Relaxed surfaces of CsPt5PbTe2 (Cmmm)

Miller indices refer to the conventional cell with roughly a = 5.7 Å, b = 6.9 Å, c = 11.2 Å. A slab's termination, or an adsorbate's site, needn't be the most stable one. Unless it was free, the lattice is the bulk crystal's, which may come from another functional.

A (001) slab with PbPt5Te2 beyond the crystal's formula (CsPb2Pt10Te4), relaxed in r2SCAN:
17
Lattice="4.5163 0 0 -0.9493 4.4154 0 0 0 33.7365" pbc="T T F"
Te 1.784 2.208 8.191
Pt 2.258 0 9.586
Pt -0.475 2.208 9.586
Pb 0 0 11.353
Pt 1.784 2.208 11.366
Pt 2.258 0 13.152
Pt -0.475 2.208 13.152
Te 1.784 2.208 14.532
Cs 0 0 16.868
Te 1.784 2.208 19.204
Pt 2.258 0 20.585
Pt -0.475 2.208 20.585
Pb 0 0 22.383
Pt 1.784 2.208 22.37
Pt 2.258 0 24.15
Pt -0.475 2.208 24.15
Te 1.784 2.208 25.546

A (001) slab with Cs2Pb2Pt4Te4 beyond the crystal's formula (Cs4Pb4Pt14Te8), relaxed in r2SCAN:
30
Lattice="5.6762 0 0 0 7.0263 0 0 0 38.4098" pbc="T T F"
Pb 0 0.154 9.204
Pt 1.418 5.318 10.695
Pt 4.258 5.318 10.695
Te 0 3.144 10.84
Te 2.838 0.453 10.935
Cs 2.838 3.521 13.507
Cs 0 0.025 13.575
Te 2.838 0 16.04
Te 0 3.513 16.029
Pt 1.419 1.76 17.423
Pt 4.258 1.76 17.423
Pt 1.419 5.267 17.423
Pt 4.258 5.267 17.423
Pb 0 0 19.205
Pt 2.838 0 19.205
Pt 0 3.513 19.205
Pb 2.838 3.513 19.205
Pt 1.419 1.759 20.987
Pt 4.258 1.759 20.987
Pt 1.419 5.267 20.987
Pt 4.258 5.267 20.987
Te 2.838 0 22.37
Te 0 3.513 22.381
Cs 0 7.001 24.835
Cs 2.838 3.506 24.903
Te 2.838 6.574 27.475
Te 0 3.882 27.57
Pt 1.418 1.708 27.715
Pt 4.258 1.708 27.715
Pb 0 6.873 29.205

A (001) slab with Cs2Pb4Pt4Te4 beyond the crystal's formula (Cs4Pb6Pt14Te8), relaxed in r2SCAN:
32
Lattice="5.6762 0 0 0 7.0263 0 0 0 38.4098" pbc="T T F"
Pb 5.656 0 9.027
Pb 2.859 3.513 9.027
Pt 1.419 1.757 10.551
Pt 1.419 5.27 10.551
Te 3.251 0 10.939
Te 5.264 3.513 10.939
Cs 0.088 0 13.715
Cs 2.75 3.513 13.715
Te 2.86 0 16.032
Te 5.654 3.513 16.032
Pt 1.419 1.757 17.409
Pt 4.257 1.757 17.433
Pt 1.419 5.27 17.409
Pt 4.257 5.27 17.433
Pb 0 0 19.205
Pt 2.838 0 19.205
Pt 0 3.513 19.205
Pb 2.838 3.513 19.205
Pt 1.419 1.757 20.977
Pt 4.257 1.757 21.001
Pt 1.419 5.27 20.977
Pt 4.257 5.27 21.001
Te 2.816 0 22.378
Te 0.022 3.513 22.378
Cs 5.588 0 24.695
Cs 2.926 3.513 24.695
Te 2.426 0 27.471
Te 0.413 3.513 27.471
Pt 4.257 1.757 27.859
Pt 4.257 5.27 27.859
Pb 0.02 0 29.383
Pb 2.818 3.513 29.383
